Relaxed structures from a DFT study of the etch step (*Ge)(*GeH)2GeF + HF(g) + NH3(g) → (*Ge)(*GeH)GeF2 + *GeH2 + NH3(g) (HF breaking the Ge-Ge chain bond, with NH3 as the proton's relay) on Ge(110), with one H on each top Ge atom

They can include metastable forms, forms that only their symmetry keeps from distorting, and reference structures, such as a clean host or a free molecule. Many lattices were held, and may come from another functional. Learned potentials proposed many of the starting structures, and made any amorphous part.

A slab (2 F, 60 Ge, 27 H and 1 N atoms), relaxed in r2SCAN+rVV10 with the first 24 atoms held:
90
Lattice="11.9997 0 0 0 11.3135 0 0 0 27.5" pbc="T T F"
H 2 0.518 6
H 6 0.518 6
H 10 0.518 6
H 0 3.724 6
H 4 3.724 6
H 8 3.724 6
H 2 6.175 6
H 6 6.175 6
H 10 6.175 6
H 0 9.381 6
H 4 9.381 6
H 8 9.381 6
Ge 2 1.414 7.253
Ge 6 1.414 7.253
Ge 10 1.414 7.253
Ge 0 2.828 7.253
Ge 4 2.828 7.253
Ge 8 2.828 7.253
Ge 2 7.071 7.253
Ge 6 7.071 7.253
Ge 10 7.071 7.253
Ge 0 8.485 7.253
Ge 4 8.485 7.253
Ge 8 8.485 7.253
Ge 2.001 -0.001 9.238
Ge 0 4.245 9.236
Ge 3.998 4.246 9.236
Ge 8 4.247 9.235
Ge 1.999 5.658 9.238
Ge 5.998 5.657 9.239
Ge 10 5.658 9.238
Ge 0 9.901 9.237
Ge 4 9.897 9.24
Ge 7.998 9.897 9.24
Ge 5.999 11.309 9.229
Ge 9.998 11.311 9.237
Ge 2 1.412 11.235
Ge 5.999 1.418 11.212
Ge 10.002 1.411 11.233
Ge 0.001 2.83 11.232
Ge 3.998 2.833 11.234
Ge 8.002 2.831 11.229
Ge 2.002 7.066 11.237
Ge 5.998 7.061 11.242
Ge 9.999 7.068 11.235
Ge 0.001 8.484 11.232
Ge 4.001 8.485 11.239
Ge 7.996 8.483 11.239
Ge 2.001 -0.001 13.233
Ge 5.997 0.009 13.207
Ge 0.002 4.241 13.233
Ge 3.999 4.229 13.248
Ge 8.001 4.237 13.232
Ge 2.003 5.656 13.238
Ge 5.997 5.653 13.249
Ge 10.001 5.657 13.235
Ge 0.003 9.892 13.234
Ge 4.001 9.899 13.239
Ge 7.994 9.9 13.237
Ge 10 11.304 13.226
Ge 1.996 1.415 15.22
Ge 10.009 1.42 15.199
Ge 5.994 1.492 15.153
Ge 0.005 2.81 15.21
Ge 8.031 2.832 15.234
Ge 2.007 7.086 15.217
Ge 5.997 7.083 15.23
Ge 9.994 7.086 15.213
Ge 0.001 8.465 15.215
Ge 4.004 8.48 15.224
Ge 7.993 8.476 15.218
Ge 3.966 2.832 15.261
F 6.013 0.262 16.458
H 1.976 0.51 16.476
H 10.023 0.51 16.459
H 3.947 3.747 16.492
H 8.067 3.748 16.467
H 11.994 3.708 16.473
H 2.007 6.18 16.474
H 6 6.176 16.484
H 9.992 6.18 16.47
H -0.001 9.374 16.472
H 3.993 9.387 16.477
H 8.012 9.384 16.473
F 6.009 2.918 17.973
H 7.289 0.36 18.077
H 6.673 2.254 18.299
H 8.62 1.267 18.39
N 7.654 1.114 18.656
H 7.644 0.812 19.624

A slab (2 F, 60 Ge, 27 H and 1 N atoms), relaxed in r2SCAN+rVV10 with the first 24 atoms held:
90
Lattice="11.9997 0 0 0 11.3135 0 0 0 27.5" pbc="T T F"
H 2 0.518 6
H 6 0.518 6
H 10 0.518 6
H 0 3.724 6
H 4 3.724 6
H 8 3.724 6
H 2 6.175 6
H 6 6.175 6
H 10 6.175 6
H 0 9.381 6
H 4 9.381 6
H 8 9.381 6
Ge 2 1.414 7.253
Ge 6 1.414 7.253
Ge 10 1.414 7.253
Ge 0 2.828 7.253
Ge 4 2.828 7.253
Ge 8 2.828 7.253
Ge 2 7.071 7.253
Ge 6 7.071 7.253
Ge 10 7.071 7.253
Ge 0 8.485 7.253
Ge 4 8.485 7.253
Ge 8 8.485 7.253
Ge 2.009 0.008 9.238
Ge 4.003 4.233 9.249
Ge 7.99 4.239 9.234
Ge 11.995 4.235 9.232
Ge 1.996 5.642 9.226
Ge 5.994 5.659 9.243
Ge 9.997 5.654 9.233
Ge 0.014 9.915 9.226
Ge 4 9.902 9.243
Ge 7.992 9.905 9.234
Ge 9.997 11.305 9.231
Ge 6 0.011 9.26
Ge 9.989 1.397 11.228
Ge 8.003 2.833 11.236
Ge 11.99 2.805 11.216
Ge 1.992 7.047 11.216
Ge 5.982 7.077 11.237
Ge 10.024 7.132 11.178
Ge 0.024 8.517 11.22
Ge 3.972 8.476 11.233
Ge 7.988 8.491 11.225
Ge 1.999 1.395 11.255
Ge 5.997 1.399 11.299
Ge 4 2.812 11.253
Ge 8.088 4.394 13.117
Ge 4.04 4.226 13.246
Ge 11.984 4.233 13.185
Ge 2 5.597 13.185
Ge 6.018 5.687 13.247
Ge 10.075 5.761 13.163
Ge 11.992 9.895 13.249
Ge 9.975 11.301 13.233
Ge 1.99 0 13.276
Ge 3.936 9.807 13.284
Ge 8.002 9.848 13.26
Ge 5.958 11.191 13.253
H 6.843 2.299 14.672
Ge 8.152 3.021 15.079
Ge 9.967 1.441 15.191
Ge 1.92 1.458 15.243
Ge 11.942 2.843 15.179
Ge 1.951 6.968 15.17
Ge 10.004 7.082 15.206
Ge 0.014 8.44 15.21
Ge 3.905 2.866 15.281
Ge 5.999 7.062 15.267
Ge 3.934 8.339 15.255
Ge 7.997 8.45 15.256
Ge 5.522 1.041 15.378
F 4.457 11.205 16.233
H 7.861 3.747 16.396
H 11.919 3.755 16.431
H 1.888 6.044 16.412
H 10.029 6.101 16.404
H 1.856 0.588 16.515
H 9.894 0.607 16.487
H 3.954 3.759 16.532
H 6.031 6.107 16.483
H 0.072 9.336 16.472
H 8.047 9.39 16.474
F 6.759 0.919 16.644
H 3.772 9.112 16.566
H 6.498 10.473 18.061
H 5.021 9.86 18.199
N 5.999 9.637 18.352
H 6.126 9.555 19.356

A slab (2 F, 60 Ge, 27 H and 1 N atoms), relaxed in r2SCAN+rVV10 with the first 24 atoms held:
90
Lattice="11.9997 0 0 0 11.3135 0 0 0 27.5" pbc="T T F"
H 2 0.518 6
H 6 0.518 6
H 10 0.518 6
H 0 3.724 6
H 4 3.724 6
H 8 3.724 6
H 2 6.175 6
H 6 6.175 6
H 10 6.175 6
H 0 9.381 6
H 4 9.381 6
H 8 9.381 6
Ge 2 1.414 7.253
Ge 6 1.414 7.253
Ge 10 1.414 7.253
Ge 0 2.828 7.253
Ge 4 2.828 7.253
Ge 8 2.828 7.253
Ge 2 7.071 7.253
Ge 6 7.071 7.253
Ge 10 7.071 7.253
Ge 0 8.485 7.253
Ge 4 8.485 7.253
Ge 8 8.485 7.253
Ge 2 0 9.238
Ge 10 0.001 9.238
Ge 3.998 4.245 9.235
Ge 7.996 4.243 9.237
Ge 11.997 4.244 9.236
Ge 1.997 5.657 9.238
Ge 5.998 5.657 9.239
Ge 9.996 5.656 9.238
Ge -0.001 9.902 9.236
Ge 3.999 9.899 9.238
Ge 8.003 9.899 9.238
Ge 6.001 11.308 9.231
Ge 2 1.41 11.236
Ge 6.002 1.41 11.222
Ge 10.001 1.409 11.237
Ge 0 2.829 11.233
Ge 4 2.827 11.227
Ge 8.001 2.829 11.233
Ge 1.998 7.071 11.233
Ge 6.001 7.065 11.239
Ge 10 7.066 11.234
Ge 4.001 8.485 11.235
Ge 8 8.485 11.235
Ge 11.998 8.487 11.231
Ge 0.002 4.239 13.233
Ge 4.001 4.247 13.218
Ge 8.001 4.239 13.234
Ge 1.998 5.661 13.233
Ge 6.003 5.662 13.246
Ge 10.002 5.657 13.234
Ge 3.996 9.885 13.245
Ge 8.004 9.885 13.245
Ge 11.997 9.888 13.237
Ge 1.999 11.302 13.231
Ge 6.001 11.295 13.211
Ge 9.999 11.307 13.234
Ge 6.009 1.499 15.124
Ge 2 1.417 15.205
Ge 10.007 1.415 15.215
Ge 0.003 2.808 15.211
Ge 3.972 2.836 15.211
Ge 8.04 2.837 15.237
Ge 2.003 7.083 15.218
Ge 5.999 7.066 15.242
Ge 9.992 7.079 15.218
Ge 4.007 8.464 15.23
Ge 7.99 8.465 15.23
Ge 11.995 8.459 15.215
F 5.99 0.388 16.542
H 2.007 0.523 16.473
H 10.011 0.514 16.475
H 0.008 3.708 16.472
H 3.971 3.742 16.453
H 8.021 3.731 16.483
H 5.998 6.146 16.483
H 1.997 6.166 16.467
H 10.003 6.163 16.468
H 3.994 9.381 16.478
H 8.004 9.38 16.477
H 11.998 9.372 16.468
F 5.994 4.054 18.066
H 5.277 1.141 18.197
H 5.57 3.216 18.385
H 3.917 1.881 18.743
N 4.928 1.872 18.817
H 5.161 1.616 19.77

A slab (2 F, 60 Ge, 27 H and 1 N atoms), relaxed in r2SCAN+rVV10 with the first 24 atoms held:
90
Lattice="11.9997 0 0 0 11.3135 0 0 0 27.5" pbc="T T F"
H 2 0.518 6
H 6 0.518 6
H 10 0.518 6
H 0 3.724 6
H 4 3.724 6
H 8 3.724 6
H 2 6.175 6
H 6 6.175 6
H 10 6.175 6
H 0 9.381 6
H 4 9.381 6
H 8 9.381 6
Ge 2 1.414 7.253
Ge 6 1.414 7.253
Ge 10 1.414 7.253
Ge 0 2.828 7.253
Ge 4 2.828 7.253
Ge 8 2.828 7.253
Ge 2 7.071 7.253
Ge 6 7.071 7.253
Ge 10 7.071 7.253
Ge 0 8.485 7.253
Ge 4 8.485 7.253
Ge 8 8.485 7.253
Ge 2 0 9.239
Ge 9.999 0 9.238
Ge 3.997 4.246 9.236
Ge 7.998 4.246 9.237
Ge 11.997 4.246 9.235
Ge 1.998 5.659 9.238
Ge 5.997 5.657 9.239
Ge 9.996 5.659 9.239
Ge -0.001 9.901 9.237
Ge 3.999 9.898 9.239
Ge 8.002 9.898 9.239
Ge 6.001 11.308 9.229
Ge 1.999 1.413 11.235
Ge 6.001 1.416 11.213
Ge 9.999 1.413 11.235
Ge 4 2.83 11.229
Ge 8 2.832 11.234
Ge 11.998 2.831 11.231
Ge 2 7.07 11.235
Ge 6 7.063 11.241
Ge 9.997 7.067 11.238
Ge 4.002 8.486 11.239
Ge 7.998 8.487 11.239
Ge 11.997 8.486 11.233
Ge 6 0.013 13.212
Ge 9.997 -0.001 13.232
Ge -0.001 4.24 13.234
Ge 3.999 4.237 13.232
Ge 7.998 4.227 13.248
Ge 1.999 5.657 13.233
Ge 6.001 5.655 13.247
Ge 9.996 5.653 13.237
Ge 4.002 9.903 13.239
Ge 7.995 9.901 13.24
Ge 11.995 9.894 13.234
Ge 1.997 11.308 13.231
Ge 1.993 1.421 15.209
Ge 10.004 1.415 15.219
Ge 6.001 1.493 15.16
Ge 3.968 2.835 15.235
Ge 11.996 2.811 15.213
Ge 2.002 7.084 15.213
Ge 5.999 7.087 15.226
Ge 9.989 7.085 15.214
Ge 4 8.478 15.22
Ge 7.994 8.481 15.224
Ge 11.995 8.462 15.211
Ge 8.032 2.831 15.263
F 5.967 0.256 16.455
H 1.991 0.516 16.472
H 10.023 0.504 16.472
H 0.001 3.715 16.471
H 3.938 3.753 16.466
H 8.048 3.751 16.49
H 2.002 6.177 16.469
H 5.996 6.178 16.479
H 9.996 6.178 16.471
H -0.001 9.369 16.468
H 3.984 9.38 16.481
H 8.006 9.384 16.48
H 4.316 0.367 18.031
F 5.985 2.796 17.972
H 5.454 2.053 18.364
N 4.664 0.824 18.868
H 5.325 0.18 19.289
H 3.895 0.956 19.514

A slab (2 F, 60 Ge, 27 H and 1 N atoms), relaxed in r2SCAN+rVV10 with the first 24 atoms held:
90
Lattice="11.9997 0 0 0 11.3135 0 0 0 27.5" pbc="T T F"
H 2 0.518 6
H 6 0.518 6
H 10 0.518 6
H 0 3.724 6
H 4 3.724 6
H 8 3.724 6
H 2 6.175 6
H 6 6.175 6
H 10 6.175 6
H 0 9.381 6
H 4 9.381 6
H 8 9.381 6
Ge 2 1.414 7.253
Ge 6 1.414 7.253
Ge 10 1.414 7.253
Ge 0 2.828 7.253
Ge 4 2.828 7.253
Ge 8 2.828 7.253
Ge 2 7.071 7.253
Ge 6 7.071 7.253
Ge 10 7.071 7.253
Ge 0 8.485 7.253
Ge 4 8.485 7.253
Ge 8 8.485 7.253
Ge 2 -0.001 9.237
Ge 9.998 0 9.237
Ge 3.998 4.244 9.236
Ge 7.997 4.243 9.237
Ge 11.998 4.245 9.237
Ge 1.999 5.658 9.239
Ge 5.998 5.657 9.238
Ge 9.997 5.657 9.238
Ge 3.999 9.898 9.239
Ge 7.999 9.899 9.238
Ge 11.998 9.902 9.234
Ge 5.999 11.311 9.235
Ge 2 1.411 11.232
Ge 6.001 1.412 11.228
Ge 9.999 1.411 11.233
Ge 0 2.828 11.231
Ge 4.001 2.828 11.23
Ge 8 2.83 11.233
Ge 2.001 7.071 11.234
Ge 6.001 7.063 11.238
Ge 9.997 7.069 11.234
Ge 4.004 8.486 11.24
Ge 7.997 8.489 11.238
Ge 11.998 8.484 11.228
Ge 6.002 0.01 13.236
Ge 3.999 4.236 13.231
Ge 8.002 4.228 13.243
Ge 11.997 4.237 13.232
Ge 1.998 5.653 13.23
Ge 6.004 5.65 13.239
Ge 9.998 5.655 13.231
Ge 4.003 9.901 13.24
Ge 7.999 9.9 13.241
Ge 11.996 9.892 13.226
Ge 1.997 11.305 13.225
Ge 10 11.312 13.23
Ge 1.988 1.408 15.204
Ge 10.004 1.411 15.215
Ge 6.005 1.499 15.184
Ge 3.959 2.823 15.223
Ge 11.998 2.803 15.207
Ge 2 7.094 15.2
Ge 6.009 7.086 15.214
Ge 9.993 7.08 15.213
Ge 4.008 8.476 15.222
Ge 8.002 8.48 15.223
Ge 11.991 8.47 15.209
Ge 8.041 2.836 15.255
F 5.988 0.363 16.547
H 1.985 0.508 16.463
H 10.02 0.503 16.469
H 0.008 3.706 16.468
H 3.903 3.741 16.453
H 8.079 3.752 16.482
H 1.988 6.179 16.459
H 6.02 6.17 16.463
H 10.004 6.173 16.469
H -0.001 9.377 16.465
H 3.996 9.373 16.484
H 8.006 9.382 16.479
H 3.874 5.992 17.874
F 6.08 3.865 17.986
H 5.348 4.458 18.262
N 4.163 5.433 18.671
H 3.345 4.921 18.986
H 4.427 6.074 19.412

A slab (2 F, 60 Ge, 27 H and 1 N atoms), relaxed in r2SCAN+rVV10 with the first 24 atoms held:
90
Lattice="11.9997 0 0 0 11.3135 0 0 0 27.5" pbc="T T F"
H 2 0.518 6
H 6 0.518 6
H 10 0.518 6
H 0 3.724 6
H 4 3.724 6
H 8 3.724 6
H 2 6.175 6
H 6 6.175 6
H 10 6.175 6
H 0 9.381 6
H 4 9.381 6
H 8 9.381 6
Ge 2 1.414 7.253
Ge 6 1.414 7.253
Ge 10 1.414 7.253
Ge 0 2.828 7.253
Ge 4 2.828 7.253
Ge 8 2.828 7.253
Ge 2 7.071 7.253
Ge 6 7.071 7.253
Ge 10 7.071 7.253
Ge 0 8.485 7.253
Ge 4 8.485 7.253
Ge 8 8.485 7.253
Ge 2.001 0 9.237
Ge 10.001 0 9.238
Ge 3.998 4.245 9.236
Ge 7.999 4.246 9.234
Ge 11.998 4.244 9.237
Ge 1.998 5.657 9.238
Ge 5.998 5.657 9.239
Ge 9.999 5.658 9.238
Ge 0.001 9.901 9.236
Ge 3.999 9.898 9.238
Ge 8.002 9.898 9.239
Ge 6.001 11.308 9.231
Ge 2.001 1.41 11.235
Ge 6 1.413 11.219
Ge 10.001 1.409 11.235
Ge 0.001 2.828 11.232
Ge 4 2.829 11.232
Ge 8.002 2.828 11.227
Ge 2 7.066 11.235
Ge 6 7.065 11.239
Ge 10.002 7.068 11.234
Ge 0.002 8.487 11.231
Ge 4 8.485 11.235
Ge 8 8.484 11.235
Ge 0.002 4.237 13.233
Ge 4.002 4.239 13.234
Ge 8 4.246 13.22
Ge 2 5.656 13.235
Ge 5.999 5.663 13.246
Ge 10.005 5.657 13.233
Ge 0.002 9.891 13.236
Ge 3.997 9.885 13.243
Ge 8.004 9.885 13.244
Ge 2.002 11.308 13.231
Ge 6.001 11.295 13.206
Ge 10 11.305 13.231
Ge 5.996 1.497 15.119
Ge 1.997 1.414 15.214
Ge 10.004 1.419 15.207
Ge 0.002 2.807 15.212
Ge 3.965 2.835 15.235
Ge 8.031 2.837 15.214
Ge 2.009 7.078 15.218
Ge 6.001 7.07 15.24
Ge 9.999 7.078 15.216
Ge 0.004 8.458 15.212
Ge 4.009 8.467 15.229
Ge 7.996 8.463 15.228
F 6.01 0.381 16.534
H 1.991 0.511 16.472
H 9.997 0.522 16.473
H 3.987 3.727 16.484
H 8.027 3.741 16.456
H 11.997 3.706 16.473
H 1.997 6.165 16.469
H 6.002 6.151 16.482
H 10.01 6.163 16.467
H 0.003 9.367 16.467
H 3.993 9.382 16.476
H 8.012 9.379 16.475
F 6.026 4.097 18.097
H 6.682 1.158 18.173
H 6.431 3.242 18.397
N 7.031 1.871 18.812
H 8.044 1.852 18.766
H 6.765 1.608 19.754

A slab (2 F, 60 Ge and 24 H atoms), relaxed in r2SCAN+rVV10 with the first 24 atoms held:
86
Lattice="11.9997 0 0 0 11.3135 0 0 0 27.5" pbc="T T F"
H 2 0.518 6
H 6 0.518 6
H 10 0.518 6
H 0 3.724 6
H 4 3.724 6
H 8 3.724 6
H 2 6.175 6
H 6 6.175 6
H 10 6.175 6
H 0 9.381 6
H 4 9.381 6
H 8 9.381 6
Ge 2 1.414 7.253
Ge 6 1.414 7.253
Ge 10 1.414 7.253
Ge 0 2.828 7.253
Ge 4 2.828 7.253
Ge 8 2.828 7.253
Ge 2 7.071 7.253
Ge 6 7.071 7.253
Ge 10 7.071 7.253
Ge 0 8.485 7.253
Ge 4 8.485 7.253
Ge 8 8.485 7.253
Ge 2.007 0.005 9.238
Ge 6.002 -0.001 9.241
Ge 3.999 4.24 9.244
Ge 7.995 4.241 9.242
Ge 11.995 4.236 9.233
Ge 1.992 5.65 9.231
Ge 5.997 5.658 9.237
Ge 10.001 5.657 9.236
Ge 0.011 9.908 9.231
Ge 3.999 9.898 9.244
Ge 8 9.903 9.233
Ge 10.001 11.307 9.235
Ge 2.002 1.4 11.247
Ge 9.997 1.398 11.234
Ge 3.999 2.816 11.241
Ge 8.008 2.821 11.241
Ge 11.994 2.813 11.223
Ge 1.99 7.055 11.226
Ge 5.993 7.077 11.225
Ge 10.023 7.108 11.202
Ge 0.014 8.52 11.236
Ge 3.981 8.474 11.238
Ge 8.002 8.487 11.223
Ge 5.999 1.406 11.25
Ge 4.035 4.232 13.234
Ge 11.982 4.232 13.201
Ge 8.049 4.305 13.18
Ge 1.996 5.607 13.199
Ge 6.026 5.661 13.211
Ge 10.035 5.718 13.188
Ge 8.02 9.858 13.248
Ge 11.997 9.934 13.248
Ge 5.993 11.215 13.193
Ge 2.013 0.013 13.267
Ge 9.971 0.022 13.26
Ge 3.963 9.826 13.279
Ge 1.96 1.461 15.241
Ge 9.944 1.461 15.24
Ge 11.962 2.824 15.187
Ge 1.971 7.002 15.173
Ge 6.017 7.037 15.212
Ge 10.031 7.109 15.2
Ge 3.976 8.349 15.247
Ge 8.001 8.448 15.236
Ge 0.032 8.475 15.194
Ge 5.555 1.017 15.328
Ge 3.954 2.878 15.274
Ge 8.315 3.259 15.343
H 6.931 3.049 15.962
H 8.977 4.321 16.233
F 4.474 11.209 16.164
F 6.884 0.751 16.45
H 11.959 3.752 16.428
H 1.91 6.092 16.425
H 6.049 6.094 16.442
H 1.905 0.586 16.509
H 9.933 0.587 16.512
H 4.021 3.766 16.527
H 10.089 6.207 16.454
H 0.074 9.354 16.469
H 7.988 9.371 16.474
H 3.899 9.097 16.584

A slab (2 F, 60 Ge and 24 H atoms), relaxed in r2SCAN+rVV10 with the first 24 atoms held:
86
Lattice="11.9997 0 0 0 11.3135 0 0 0 27.5" pbc="T T F"
H 2 0.518 6
H 6 0.518 6
H 10 0.518 6
H 0 3.724 6
H 4 3.724 6
H 8 3.724 6
H 2 6.175 6
H 6 6.175 6
H 10 6.175 6
H 0 9.381 6
H 4 9.381 6
H 8 9.381 6
Ge 2 1.414 7.253
Ge 6 1.414 7.253
Ge 10 1.414 7.253
Ge 0 2.828 7.253
Ge 4 2.828 7.253
Ge 8 2.828 7.253
Ge 2 7.071 7.253
Ge 6 7.071 7.253
Ge 10 7.071 7.253
Ge 0 8.485 7.253
Ge 4 8.485 7.253
Ge 8 8.485 7.253
Ge 6.001 -0.001 9.243
Ge 9.993 0.006 9.238
Ge 0.002 4.236 9.233
Ge 4.003 4.242 9.239
Ge 7.998 4.239 9.245
Ge 1.997 5.657 9.235
Ge 6.002 5.658 9.237
Ge 10.004 5.651 9.233
Ge 4.002 9.903 9.233
Ge 8.003 9.897 9.245
Ge 11.988 9.909 9.23
Ge 1.999 11.306 9.234
Ge 2.003 1.395 11.232
Ge 9.998 1.4 11.248
Ge 0.007 2.812 11.222
Ge 3.991 2.82 11.234
Ge 8 2.814 11.244
Ge 1.975 7.112 11.198
Ge 6.008 7.077 11.226
Ge 10.008 7.056 11.228
Ge 3.999 8.486 11.223
Ge 8.018 8.478 11.242
Ge 11.983 8.521 11.235
Ge 6 1.405 11.255
Ge 0.021 4.232 13.2
Ge 7.966 4.23 13.237
Ge 3.946 4.311 13.163
Ge 10.006 5.607 13.201
Ge 1.962 5.723 13.181
Ge 5.974 5.659 13.21
Ge 0.001 9.931 13.249
Ge 6.003 11.218 13.206
Ge 2.029 0.015 13.255
Ge 9.988 0.013 13.271
Ge 8.034 9.828 13.287
Ge 3.982 9.854 13.251
Ge 2.059 1.453 15.232
Ge 10.048 1.463 15.243
Ge 0.047 2.824 15.185
Ge 5.982 7.032 15.213
Ge 10.032 7 15.177
Ge 1.971 7.103 15.2
Ge 3.999 8.445 15.24
Ge 11.971 8.472 15.197
Ge 6.447 1.025 15.345
Ge 8.055 2.878 15.279
Ge 3.698 3.238 15.31
Ge 8.024 8.344 15.252
H 5.106 3.001 15.867
F 7.547 11.21 16.149
H 3.092 4.288 16.252
H 0.057 3.751 16.427
H 5.948 6.088 16.441
H 10.097 6.087 16.428
H 1.917 6.191 16.446
H 2.078 0.584 16.508
H 10.108 0.589 16.513
F 5.147 0.75 16.498
H 7.991 3.771 16.53
H 4.012 9.368 16.479
H 11.933 9.352 16.47
H 8.093 9.087 16.592

A slab (2 F, 60 Ge and 24 H atoms), relaxed in r2SCAN+rVV10 with the first 24 atoms held:
86
Lattice="11.9997 0 0 0 11.3135 0 0 0 27.5" pbc="T T F"
H 2 0.518 6
H 6 0.518 6
H 10 0.518 6
H 0 3.724 6
H 4 3.724 6
H 8 3.724 6
H 2 6.175 6
H 6 6.175 6
H 10 6.175 6
H 0 9.381 6
H 4 9.381 6
H 8 9.381 6
Ge 2 1.414 7.253
Ge 6 1.414 7.253
Ge 10 1.414 7.253
Ge 0 2.828 7.253
Ge 4 2.828 7.253
Ge 8 2.828 7.253
Ge 2 7.071 7.253
Ge 6 7.071 7.253
Ge 10 7.071 7.253
Ge 0 8.485 7.253
Ge 4 8.485 7.253
Ge 8 8.485 7.253
Ge 2.008 0.005 9.238
Ge 4 4.242 9.243
Ge 7.997 4.24 9.245
Ge 11.995 4.234 9.234
Ge 1.992 5.65 9.23
Ge 5.999 5.658 9.238
Ge 10.002 5.657 9.237
Ge 0.011 9.909 9.232
Ge 4 9.896 9.245
Ge 8.001 9.903 9.234
Ge 6.002 11.312 9.239
Ge 10.002 11.309 9.236
Ge 2.005 1.403 11.246
Ge 5.999 1.408 11.244
Ge 9.999 1.398 11.238
Ge 4.001 2.821 11.242
Ge 8.01 2.822 11.247
Ge 11.995 2.814 11.226
Ge 1.989 7.055 11.225
Ge 5.999 7.076 11.229
Ge 10.024 7.106 11.206
Ge 0.015 8.521 11.238
Ge 3.983 8.468 11.236
Ge 8.005 8.489 11.226
Ge 4.035 4.241 13.234
Ge 11.982 4.231 13.207
Ge 8.044 4.298 13.195
Ge 1.993 5.61 13.2
Ge 6.027 5.664 13.219
Ge 10.032 5.717 13.197
Ge 5.987 11.204 13.174
Ge 2.016 0.014 13.265
Ge 9.97 0.026 13.267
Ge 3.958 9.818 13.276
Ge 8.019 9.86 13.253
Ge 11.998 9.937 13.251
Ge 1.979 1.462 15.237
Ge 11.977 2.82 15.192
Ge 1.967 7.001 15.176
Ge 6.016 7.04 15.222
Ge 10.029 7.117 15.205
Ge 0.032 8.48 15.197
Ge 7.997 8.454 15.244
Ge 5.571 1.018 15.295
Ge 9.956 1.463 15.251
Ge 3.973 2.879 15.267
Ge 3.972 8.35 15.251
Ge 8.351 3.28 15.37
H 7.002 3.109 16.068
H 9.08 4.353 16.193
F 4.521 11.214 16.172
F 6.942 0.773 16.372
H 11.98 3.749 16.432
H 1.902 6.089 16.427
H 1.929 0.585 16.505
H 9.95 0.582 16.519
H 4.04 3.755 16.53
H 6.05 6.098 16.451
H 10.091 6.228 16.468
H 0.075 9.357 16.472
H 7.986 9.376 16.484
H 3.887 9.107 16.583

A slab (2 F, 60 Ge and 24 H atoms), relaxed in r2SCAN+rVV10 with the first 24 atoms held:
86
Lattice="11.9997 0 0 0 11.3135 0 0 0 27.5" pbc="T T F"
H 2 0.518 6
H 6 0.518 6
H 10 0.518 6
H 0 3.724 6
H 4 3.724 6
H 8 3.724 6
H 2 6.175 6
H 6 6.175 6
H 10 6.175 6
H 0 9.381 6
H 4 9.381 6
H 8 9.381 6
Ge 2 1.414 7.253
Ge 6 1.414 7.253
Ge 10 1.414 7.253
Ge 0 2.828 7.253
Ge 4 2.828 7.253
Ge 8 2.828 7.253
Ge 2 7.071 7.253
Ge 6 7.071 7.253
Ge 10 7.071 7.253
Ge 0 8.485 7.253
Ge 4 8.485 7.253
Ge 8 8.485 7.253
Ge 2.01 0.009 9.239
Ge 4 4.233 9.248
Ge 7.992 4.238 9.234
Ge 11.995 4.235 9.232
Ge 1.995 5.643 9.227
Ge 5.995 5.656 9.238
Ge 9.998 5.656 9.234
Ge 0.015 9.915 9.226
Ge 4 9.902 9.246
Ge 7.993 9.906 9.234
Ge 9.999 11.305 9.232
Ge 6 0.01 9.259
Ge 9.994 1.395 11.229
Ge 3.996 2.809 11.25
Ge 8.008 2.828 11.233
Ge 11.993 2.808 11.218
Ge 1.991 7.049 11.218
Ge 5.983 7.081 11.225
Ge 10.026 7.136 11.177
Ge 0.025 8.521 11.222
Ge 3.971 8.477 11.237
Ge 7.991 8.496 11.227
Ge 1.997 1.391 11.258
Ge 5.996 1.402 11.295
Ge 8.1 4.384 13.113
Ge 4.034 4.22 13.242
Ge 11.986 4.24 13.187
Ge 2.004 5.607 13.194
Ge 6.023 5.66 13.207
Ge 10.077 5.766 13.163
Ge 9.978 11.31 13.242
Ge 1.99 0.001 13.285
Ge 3.941 9.81 13.29
Ge 8 9.864 13.26
Ge 11.991 9.898 13.254
Ge 5.955 11.204 13.256
H 6.832 2.314 14.67
Ge 8.141 3.024 15.085
Ge 9.96 1.449 15.205
Ge 11.936 2.852 15.183
Ge 1.96 6.979 15.183
Ge 6.002 7.027 15.214
Ge 10.007 7.086 15.209
Ge 0.017 8.446 15.219
Ge 7.986 8.437 15.237
Ge 1.913 1.465 15.251
Ge 3.902 2.869 15.282
Ge 3.957 8.335 15.259
Ge 5.511 1.039 15.386
F 4.438 11.199 16.214
H 7.85 3.765 16.393
H 11.921 3.773 16.428
H 1.897 6.052 16.422
H 6.044 6.086 16.443
H 10.02 6.103 16.407
H 1.847 0.597 16.524
H 9.89 0.614 16.5
H 3.952 3.772 16.526
H 0.069 9.343 16.48
H 7.98 9.355 16.481
F 6.752 0.926 16.635
H 3.887 9.083 16.596
